Relaxed structures: ZrTaIr6

One point defect at a time was put into ZrTaIr6: Ir-on-Zr antisite; Ta vacancy; Zr-on-Ir antisite (site 1 of 2). The perfect cell has 32 atoms. Its lattice was held, and the atoms relaxed.

A neutral Ir-on-Zr antisite in ZrTaIr6 (P4/mmm), 32-atom cell, relaxed in r2SCAN:
{"group": "I4/mmm", "cell": {"a": 7.859, "c": 15.676}, "sites": [["Ir", "2a", 0, 0, 0], ["Ir", "8f", 0.25, 0.25, 0.25], ["Ir", "8h", 0.2435, 0.2435, 0], ["Ir", "16n", 0, 0.251, 0.1226], ["Ir", "16n", 0, 0.2557, 0.3754], ["Ta", "4c", 0, 0.5, 0], ["Ta", "4d", 0, 0.5, 0.25], ["Zr", "2b", 0, 0, 0.5], ["Zr", "4e", 0, 0, 0.2519]]}

A neutral Ir-on-Zr antisite in ZrTaIr6 (P4/mmm), 32-atom cell, relaxed in PBEsol:
{"group": "I4/mmm", "cell": {"a": 7.822, "c": 15.605}, "sites": [["Ir", "2a", 0, 0, 0], ["Ir", "8f", 0.25, 0.25, 0.25], ["Ir", "8h", 0.2441, 0.2441, 0], ["Ir", "16n", 0, 0.2505, 0.1228], ["Ir", "16n", 0, 0.2552, 0.3754], ["Ta", "4c", 0, 0.5, 0], ["Ta", "4d", 0, 0.5, 0.25], ["Zr", "2b", 0, 0, 0.5], ["Zr", "4e", 0, 0, 0.2519]]}

A neutral Ta vacancy in ZrTaIr6 (P4/mmm), 32-atom cell, relaxed in r2SCAN:
{"group": "I4/mmm", "cell": {"a": 7.859, "c": 15.676}, "sites": [["Ir", "8f", 0.25, 0.25, 0.25], ["Ir", "8h", 0.2468, 0.2468, 0.5], ["Ir", "16n", 0, 0.2415, 0.3767], ["Ir", "16n", 0, 0.2436, 0.1253], ["Ta", "2a", 0, 0, 0], ["Ta", "4e", 0, 0, 0.2518], ["Zr", "4c", 0, 0.5, 0], ["Zr", "4d", 0, 0.5, 0.25]]}

A neutral Ta vacancy in ZrTaIr6 (P4/mmm), 32-atom cell, relaxed in PBEsol:
{"group": "I4/mmm", "cell": {"a": 7.822, "c": 15.605}, "sites": [["Ir", "8f", 0.25, 0.25, 0.25], ["Ir", "8h", 0.2466, 0.2466, 0.5], ["Ir", "16n", 0, 0.2421, 0.3767], ["Ir", "16n", 0, 0.2443, 0.1252], ["Ta", "2a", 0, 0, 0], ["Ta", "4e", 0, 0, 0.2518], ["Zr", "4c", 0, 0.5, 0], ["Zr", "4d", 0, 0.5, 0.25]]}

A neutral Zr-on-Ir antisite (site 1 of 2) in ZrTaIr6 (P4/mmm), 32-atom cell, relaxed in r2SCAN:
{"group": "Fmmm", "cell": {"a": 11.114, "b": 11.114, "c": 15.676}, "sites": [["Ir", "4b", 0, 0, 0.5], ["Ir", "8e", 0.25, 0.25, 0], ["Ir", "8f", 0.25, 0.25, 0.25], ["Ir", "8i", 0, 0, 0.2476], ["Ir", "32p", 0.1226, 0.1273, 0.3736], ["Ir", "32p", 0.124, 0.1286, 0.1243], ["Ta", "8c", 0, 0.25, 0.25], ["Ta", "8h", 0, 0.2376, 0.5], ["Zr", "4a", 0, 0, 0], ["Zr", "8d", 0.25, 0, 0.25], ["Zr", "8g", 0.2393, 0, 0.5]]}

A neutral Zr-on-Ir antisite (site 1 of 2) in ZrTaIr6 (P4/mmm), 32-atom cell, relaxed in PBEsol:
{"group": "Fmmm", "cell": {"a": 11.062, "b": 11.062, "c": 15.605}, "sites": [["Ir", "4b", 0, 0, 0.5], ["Ir", "8e", 0.25, 0.25, 0], ["Ir", "8f", 0.25, 0.25, 0.25], ["Ir", "8i", 0, 0, 0.2478], ["Ir", "32p", 0.1228, 0.127, 0.3737], ["Ir", "32p", 0.1241, 0.1285, 0.1244], ["Ta", "8c", 0, 0.25, 0.25], ["Ta", "8h", 0, 0.2385, 0.5], ["Zr", "4a", 0, 0, 0], ["Zr", "8d", 0.25, 0, 0.25], ["Zr", "8g", 0.2399, 0, 0.5]]}
